Relaxed structures: Fm-3m Au(111) on I41/a SrAu2O4(110)

12 cells of Au(111) on 2 of SrAu2O4(110), with [01-1] along [1-10]; the film is strained by +1.3% and +0.1% in the plane and −1.0% along its normal. The learned potential PET-MAD placed the film on the substrate, for up to three pairs of terminations. DFT then relaxed up to 6 Å on each side of the interface, with the rest of the substrate held and the rest of the film rigid, and the same atoms of each slab alone.

The interface (Au96O72Sr18), relaxed in r2SCAN+rVV10:
186
Lattice="5.68 6.6343 0 -7.7489 6.6343 0 0 0 44.8" pbc="T T F"
Au 0.879 2.784 7.032
Au -0.156 9.419 7.032
O -5.476 8.145 7.352
O 1.238 8.145 7.352
O -0.823 2.565 7.778
O -1.857 9.199 7.778
Sr -1.152 6.555 8.182
Sr 5.562 6.555 8.182
O -3.558 6.751 8.414
O 3.156 6.751 8.414
O -2.242 4.502 8.834
O -3.277 11.136 8.834
Au -4.11 4.982 9.142
Au 2.604 4.982 9.142
Au -4.549 8.316 9.106
Au 2.166 8.316 9.106
O -6.02 5.542 9.619
O 0.694 5.542 9.619
O 2.1 3.187 9.874
O 1.065 9.821 9.874
Sr -0.556 3.355 10.188
Sr -1.591 9.99 10.188
O -0.01 0.774 10.542
O -1.044 7.408 10.542
O -3.548 8.395 10.843
O 3.166 8.395 10.843
Au -6.078 6.636 11.303
Au -2.719 6.641 11.344
Au 0.637 6.636 11.303
Au 3.995 6.641 11.344
O -1.901 4.882 11.864
O -2.936 11.516 11.864
O -4.406 5.877 12.116
O 2.309 5.877 12.116
Sr 2.825 3.318 12.364
Sr 1.791 9.952 12.364
O 0.241 3.437 12.706
O -0.793 10.071 12.706
O -6.142 7.744 12.994
O 0.572 7.744 12.994
Au -0.259 1.659 13.502
Au -0.776 4.976 13.502
Au -1.293 8.293 13.502
Au -1.81 11.61 13.502
O -2.124 2.207 14.01
O -3.158 8.841 14.01
O -1.793 6.515 14.299
O 4.922 6.515 14.299
Sr -4.392 6.634 14.594
Sr 2.323 6.634 14.594
O -3.873 4.085 14.889
O 2.841 4.085 14.889
O 0.332 5.075 15.178
O -0.702 11.71 15.178
Au -2.196 3.317 15.686
Au 1.161 3.317 15.686
Au -3.23 9.951 15.686
Au 0.127 9.951 15.686
O -5.758 8.193 16.193
O 0.956 8.193 16.193
O -0.518 2.549 16.482
O -1.553 9.184 16.482
Sr 0 0 16.777
Sr -1.034 6.634 16.777
O -3.633 6.754 17.073
O 3.081 6.754 17.073
O -2.268 4.427 17.361
O -3.302 11.062 17.361
Au -4.133 4.976 17.869
Au 2.581 4.976 17.869
Au -4.65 8.293 17.869
Au 2.064 8.293 17.869
O -5.998 5.524 18.377
O 0.716 5.524 18.377
O 2.082 3.198 18.665
O 1.047 9.832 18.665
Sr -0.517 3.317 18.961
Sr -1.552 9.951 18.961
O 0.001 0.768 19.256
O -1.033 7.402 19.256
O -3.542 8.393 19.545
O 3.172 8.393 19.545
Au -6.07 6.634 20.052
Au -2.713 6.634 20.052
Au 0.644 6.634 20.052
Au 4.001 6.634 20.052
O -1.884 4.876 20.56
O -2.918 11.51 20.56
O -4.393 5.867 20.849
O 2.322 5.867 20.849
Sr -4.893 9.948 21.16
Sr 1.796 9.954 21.15
O 0.259 3.472 21.454
O -0.805 10.065 21.467
O -6.149 7.753 21.715
O 0.535 7.759 21.706
Au -0.259 1.691 22.207
Au -0.785 4.988 22.235
Au -1.809 11.611 22.227
Au -1.322 8.305 22.253
O -2.118 2.26 22.709
O 4.909 6.533 22.941
O -3.163 8.843 22.858
O -1.854 6.508 22.982
Sr -4.417 6.596 23.342
Sr 2.298 6.648 23.277
O 2.858 4.137 23.621
O -3.91 4.019 23.686
O 0.305 5.134 23.931
O -0.708 11.72 23.924
Au 1.186 3.398 24.405
Au -2.21 3.278 24.451
Au -3.247 10.016 24.508
Au 0.075 9.956 24.498
O 0.779 8.131 24.832
O -5.776 8.25 24.78
O -0.468 2.611 25.203
Sr -0.017 0.077 25.286
Sr -1.237 6.67 25.34
O -1.609 9.233 25.312
O 3.361 7.149 25.384
O -3.686 6.575 25.835
O -3.383 11.357 25.948
O -2.286 4.326 26.151
Au 1.916 7.791 26.533
Au -4.687 8.24 26.559
Au -0.47 3.832 27.238
Au -4.166 5.908 27.91
Au -3.587 11.227 28.001
Au -0.799 10.998 28.142
Au -3.162 3.388 28.17
Au 1.82 3.056 28.34
Au 1.405 5.77 28.317
Au -6.808 7.085 28.324
Au 3.879 7.489 28.258
Au 0.145 8.444 28.341
Au -2.652 8.639 28.256
Au -1.427 6.081 28.489
Au -4.738 5.051 30.461
Au -3.893 10.109 30.532
Au -0.715 1.78 30.584
Au -1.896 4.423 30.613
Au 3.002 6.205 30.606
Au -2.907 7.242 30.626
Au 1.976 8.917 30.608
Au -1.038 9.524 30.641
Au -1.943 12.248 30.561
Au 0.945 4.105 30.659
Au 0.058 6.811 30.708
Au -5.65 7.883 30.68
Au 0.735 2.348 32.958
Au -2.149 2.9 32.958
Au 2.628 4.559 32.958
Au -0.256 5.112 32.958
Au -3.14 5.665 32.958
Au -6.024 6.218 32.958
Au 4.521 6.77 32.958
Au 1.637 7.323 32.958
Au -1.247 7.876 32.958
Au -4.13 8.429 32.958
Au 0.647 10.088 32.958
Au -2.237 10.64 32.958
Au 0.434 0.686 35.303
Au 2.327 2.897 35.303
Au -0.557 3.45 35.303
Au -3.441 4.003 35.303
Au 4.22 5.109 35.303
Au 1.336 5.662 35.303
Au -1.547 6.215 35.303
Au -4.431 6.767 35.303
Au 3.23 7.873 35.303
Au 0.346 8.426 35.303
Au -2.538 8.979 35.303
Au -0.645 11.19 35.303
Au -0.853 1.791 37.701
Au 1.04 4.003 37.701
Au -1.844 4.556 37.701
Au -4.728 5.109 37.701
Au 2.933 6.214 37.701
Au 0.049 6.767 37.701
Au -2.834 7.32 37.701
Au -5.718 7.873 37.701
Au 1.943 8.979 37.701
Au -0.941 9.531 37.701
Au -3.825 10.084 37.701
Au -1.932 12.296 37.701

The strained slab of Fm-3m Au(111) alone (Au60), relaxed in r2SCAN+rVV10:
60
Lattice="5.68 6.6343 0 -7.7489 6.6343 0 0 0 23.04" pbc="T T F"
Au 0.413 0.666 6.838
Au 2.307 2.877 6.838
Au -0.577 3.429 6.838
Au -3.462 3.982 6.838
Au 4.2 5.089 6.838
Au 1.316 5.641 6.838
Au -1.568 6.193 6.838
Au -4.451 6.747 6.838
Au 3.208 7.853 6.838
Au 0.324 8.406 6.838
Au -2.558 8.959 6.838
Au -0.665 11.171 6.838
Au -0.876 1.769 9.192
Au 1.018 3.98 9.192
Au -1.866 4.533 9.192
Au -4.75 5.086 9.192
Au 2.911 6.192 9.192
Au 0.027 6.745 9.192
Au -2.857 7.298 9.192
Au -5.741 7.85 9.192
Au 1.921 8.956 9.192
Au -0.963 9.509 9.192
Au -3.847 10.062 9.192
Au -1.954 12.273 9.192
Au 0.739 2.303 11.526
Au -2.145 2.856 11.526
Au 2.632 4.515 11.526
Au -0.252 5.068 11.526
Au -3.136 5.62 11.526
Au -6.02 6.173 11.526
Au 4.525 6.726 11.526
Au 1.641 7.279 11.526
Au -1.242 7.832 11.526
Au -4.126 8.385 11.526
Au 0.651 10.043 11.526
Au -2.233 10.596 11.526
Au 0.438 0.642 13.871
Au 2.331 2.853 13.871
Au -0.553 3.406 13.871
Au -3.437 3.959 13.871
Au 4.224 5.065 13.871
Au 1.341 5.618 13.871
Au -1.543 6.17 13.871
Au -4.427 6.723 13.871
Au 3.234 7.829 13.871
Au 0.35 8.382 13.871
Au -2.534 8.935 13.871
Au -0.641 11.146 13.871
Au -0.849 1.747 16.269
Au 1.044 3.959 16.269
Au -1.84 4.511 16.269
Au -4.724 5.064 16.269
Au 2.937 6.17 16.269
Au 0.054 6.723 16.269
Au -2.83 7.276 16.269
Au -5.714 7.829 16.269
Au 1.947 8.934 16.269
Au -0.937 9.487 16.269
Au -3.821 10.04 16.269
Au -1.927 12.252 16.269
